Relaxed surfaces of Sn3CdO7 (P-1)

Miller indices refer to the conventional cell with roughly a = 5.9 Å, b = 7.5 Å, c = 7.3 Å, alpha = 64.1°, beta = 102.9°, gamma = 108.0°. A slab's termination, or an adsorbate's site, needn't be the most stable one. Unless it was free, the lattice is the bulk crystal's, which may come from another functional.

A (010) slab (4 Cd, 28 O and 12 Sn atoms), relaxed in r2SCAN:
44
Lattice="6.0385 0 0 -1.6293 7.033 0 0 0 26.4428" pbc="T T F"
O 2.181 1.676 7.199
O 0.579 4.89 7.193
Sn 0.693 6.784 7.689
O 3.424 4.235 7.899
O 4.225 0.006 8.153
Cd 4.284 2.233 8.323
Sn 1.592 3.485 8.29
O -0.66 6.704 9.144
O 0.14 2.458 9.161
Sn 3.555 5.727 9.341
O 2.632 2.225 9.983
O 1.794 4.789 9.986
Sn 0.923 1.213 10.601
O 4.391 4.391 10.598
O 5.195 0.194 10.907
Cd 0.141 5.009 11.522
Sn 2.871 3.53 11.569
O 2.174 0.096 11.725
O 0.908 2.734 12.025
Sn 3.99 0.173 12.589
O 4.066 2.277 12.695
O 2.483 5.149 12.741
O 5.737 0.506 13.748
O -0.347 4.667 13.702
Sn -0.225 2.61 13.854
O 2.857 0.049 14.418
O 1.591 2.686 14.718
Cd 1.994 4.807 14.921
Sn -0.736 6.286 14.874
O 4.609 2.589 15.536
Sn 2.842 1.57 15.842
O 3.783 5.425 15.845
O 1.133 0.558 16.46
O 0.341 5.027 16.457
Sn 4.619 4.089 17.102
O 3.625 0.325 17.281
O 2.796 3.112 17.299
Cd 5.52 0.55 18.12
Sn 0.543 6.33 18.153
O -0.46 2.777 18.29
O -1.289 5.581 18.544
Sn 1.443 3.031 18.754
O 1.584 1.106 19.244
O 1.557 4.926 19.25

A (-121) slab (6 Cd, 42 O and 18 Sn atoms), relaxed in r2SCAN:
66
Lattice="8.3008 0 0 -0.7357 9.4275 0 0 0 25.3122" pbc="T T F"
O 0.917 8.629 7.254
O 5.687 2.73 7.948
O 6.076 7.59 7.869
Cd 7.015 4.507 8.373
O 3.051 6.854 8.425
Sn 2.421 8.909 8.442
O 0.193 6.006 8.573
Sn -0.467 8.008 8.637
O 2.911 1.628 8.687
O 0.087 0.664 9.012
Sn 4.142 3.342 8.993
O 5.074 5.091 9.16
Cd 6.345 1.132 9.394
O 2.242 4.015 9.434
Sn 4.873 7.077 9.421
O 4.135 9.042 9.385
Sn 1.161 2.205 9.62
Sn 1.788 6.023 9.814
O 1.247 8.144 9.936
O 7.75 3.191 10.129
O 6.654 7.501 10.445
O 4.871 2.69 10.793
O 3.588 6.554 11.08
O 1.861 1.708 11.405
O 0.704 5.954 11.534
O 7.014 0.999 11.849
Sn 6.602 3.181 11.904
Cd 2.119 8.139 12.044
O 6.156 5.165 12.202
O 4.201 0.323 12.268
Sn 7.348 6.933 12.295
Sn 3.611 2.246 12.416
O 3.274 4.192 12.585
O 0.105 8.613 12.727
Sn 0.504 1.132 12.896
O -0.086 3.055 13.044
Sn 4.332 5.872 13.017
O 5.524 7.64 13.11
Cd 1.26 4.665 13.268
Sn 5.814 0.196 13.409
O 5.402 2.379 13.463
O 2.675 6.851 13.778
O 2.254 1.67 13.907
O -0.209 6.251 14.232
O 7.544 0.687 14.519
O 5.026 5.304 14.868
O 4.665 0.187 15.183
O 2.132 4.661 15.376
Sn 1.591 6.782 15.498
Sn 2.954 1.172 15.692
Cd 6.071 2.246 15.918
O 7.544 3.763 15.927
Sn 6.806 5.728 15.891
O 1.137 8.79 15.879
O 6.606 7.713 16.153
Sn 8.273 0.035 16.319
O 4.027 2.714 16.3
O 1.204 1.75 16.625
Sn 3.847 4.797 16.675
O 3.186 6.799 16.739
Sn 0.958 3.896 16.87
O 0.328 5.95 16.888
Cd 4.664 8.298 16.939
O 6.729 0.647 17.364
O 5.604 5.215 17.443
O 2.462 4.176 18.059

A (011) slab (4 Cd, 28 O and 12 Sn atoms), relaxed in r2SCAN:
44
Lattice="6.0385 0 0 0.6444 7.7667 0 0 0 25.2389" pbc="T T F"
O 2.618 6.886 7.253
O 5.549 7.598 7.329
O 2.218 2.054 7.598
O 5.794 2.42 7.639
Sn 0.726 0.584 7.735
Sn 4.267 6.222 8.158
Sn 1.202 3.625 8.371
Cd 4.009 1.609 8.597
O 6.01 5.181 8.561
O 3.089 4.586 8.834
O 0.556 0.496 9.759
O 4.326 7.356 9.825
O 1.434 3.191 10.364
O 4.517 2.549 10.518
Cd 6.552 6.27 10.468
Sn 3.253 4.051 10.928
Sn 0.181 1.766 11.292
O 2.358 5.809 11.396
O 4.92 5.191 11.541
Sn 3.79 7.173 11.755
O 1.956 1.005 12.222
O 5.034 0.307 12.251
O 0.317 2.913 13.017
O 3.278 3.611 12.988
Sn 5.167 4.512 13.484
O 4.036 6.493 13.698
O 0.56 5.875 13.842
Sn 2.093 2.152 13.947
Sn 5.704 7.634 14.311
O 3.795 1.369 14.721
Cd 2.404 5.415 14.771
O 0.84 0.727 14.875
O 4.631 4.329 15.414
O 1.717 3.422 15.48
O 5.867 7.098 16.405
Cd 4.303 2.309 16.642
O 2.947 6.503 16.678
Sn 1.071 0.293 16.867
Sn 4.69 5.463 17.081
Sn 1.548 3.335 17.504
O 2.519 1.498 17.6
O 6.094 1.864 17.641
O 3.408 4.086 17.91
O 6.338 4.799 17.986

A (-143) slab (12 Cd, 84 O and 36 Sn atoms), relaxed in r2SCAN:
132
Lattice="9.4561 0 0 3.2128 16.8011 0 0 0 25.6224" pbc="T T F"
O 6.268 3.915 7.119
O 8.431 5.873 7.064
O 10.485 8.028 7.364
O 0.807 4.125 7.489
O 3.192 5.904 7.531
Cd 7.084 7.449 7.539
Sn 10.468 6.087 7.617
Sn 8.19 3.935 7.766
O 5.46 8.957 7.841
O 8.69 1.976 8.044
Sn 4.771 4.785 8.012
O 2.626 1.013 8.719
Cd 3.788 7.769 8.671
O 5.693 6.262 8.984
O 7.917 8.844 8.954
O 11.88 13.091 9.01
O 3.542 16.093 8.994
Cd 1.238 2.565 9.062
O 9.882 10.796 9.114
O 4.071 3.361 9.159
Sn 9.909 8.755 9.236
Sn 6.216 9.86 9.444
Sn 2.524 11.191 9.43
O 7.525 16.081 9.443
Sn 8.309 0.519 9.478
Sn 4.468 1.249 9.511
O 6.444 1.431 9.489
O 2.472 9.203 9.47
O 10.123 6.657 9.555
Sn 5.437 15.928 9.569
O 8.235 4.405 9.711
O 4.596 11.157 9.805
O 5.889 13.988 9.864
O 9.308 13.308 10.455
O 1.674 4.091 10.59
O 7.076 11.292 10.604
O 9.186 1.738 10.819
O 5.625 8.518 10.837
Sn 11.239 13.784 10.829
O 10.817 15.849 10.764
O 3.641 6.175 10.881
Cd 7.056 3.026 10.989
Sn 9.541 5.305 10.987
Sn 9.1 11.385 10.987
Sn 5.845 6.457 11.057
Cd 7.799 14.624 11.099
Sn 3.599 4.063 11.157
Sn 5.318 12.56 11.221
O 4.014 2.033 11.343
O 5.584 4.494 11.341
O 9.462 9.246 11.299
O 11.223 11.635 11.255
O 7.872 6.576 11.461
O 3.654 13.67 11.504
O 5.492 16.561 11.498
O 10.398 6.584 12.376
O 3.266 8.663 12.419
O 8.316 16.324 12.418
O 9.005 3.97 12.516
O 6.416 13.666 12.609
O 7.076 1.623 12.675
O 4.904 11.128 12.725
Sn 9.332 1.86 12.844
Sn 2.939 6.736 12.778
Sn 8.774 7.931 12.772
Sn 5.198 9.102 12.833
Cd 11.253 10.113 12.84
Cd 4.231 15.284 12.783
Sn 10.286 16.295 12.79
Sn 3.497 0.665 12.85
O 5.195 6.973 12.948
O 10.581 14.269 12.898
O 9.068 11.731 13.013
O 3.266 4.626 13.106
O 1.874 2.011 13.247
O 7.168 9.073 13.205
O 12.218 16.734 13.203
O 9.992 8.836 14.125
O 2.374 11.726 14.119
O 4.399 2.02 14.161
O 6.688 4.102 14.282
O 8.258 6.563 14.279
O 6.023 16.151 14.323
Sn 10.166 12.837 14.402
O 4.261 13.762 14.367
Sn 8.673 4.532 14.465
Cd 7.685 10.773 14.524
Sn 6.426 2.139 14.566
Sn 2.731 3.291 14.635
Cd 5.216 5.569 14.633
Sn 6.385 14.011 14.636
O 8.63 2.421 14.742
O 6.646 0.078 14.785
O 3.085 6.858 14.804
Sn 4.245 11.613 14.793
O 4.667 9.548 14.858
O 1.141 4.505 15.033
O 8.408 14.105 15.018
O 6.176 12.089 15.167
O 9.595 11.409 15.758
O 10.888 14.24 15.817
O 4.037 4.191 15.911
O 2.149 1.939 16.067
O 5.828 7.165 16.133
Sn 7.803 7.347 16.111
Sn 3.963 8.076 16.145
Sn 10.047 9.468 16.053
O 7.959 9.316 16.179
Sn 3.504 14.206 16.192
Sn 9.268 15.537 16.178
O 3.556 16.193 16.152
Sn 5.575 16.642 16.387
O 8.201 5.235 16.463
O 5.602 14.601 16.508
O 6.579 2.334 16.638
Cd 1.577 6.031 16.56
O 2.486 9.304 16.628
O 3.604 12.306 16.612
O 7.567 16.553 16.668
O 9.646 7.583 16.904
Cd 8.484 0.827 16.951
Sn 7.5 3.81 17.61
O 3.581 6.62 17.578
O 10.025 16.44 17.781
Sn 4.081 4.661 17.856
Sn 1.803 2.508 18.005
Cd 5.188 1.147 18.084
O 9.079 2.692 18.091
O 2.009 4.471 18.134
O 1.786 0.567 18.259
O 6.003 4.681 18.504
O 3.841 2.723 18.558
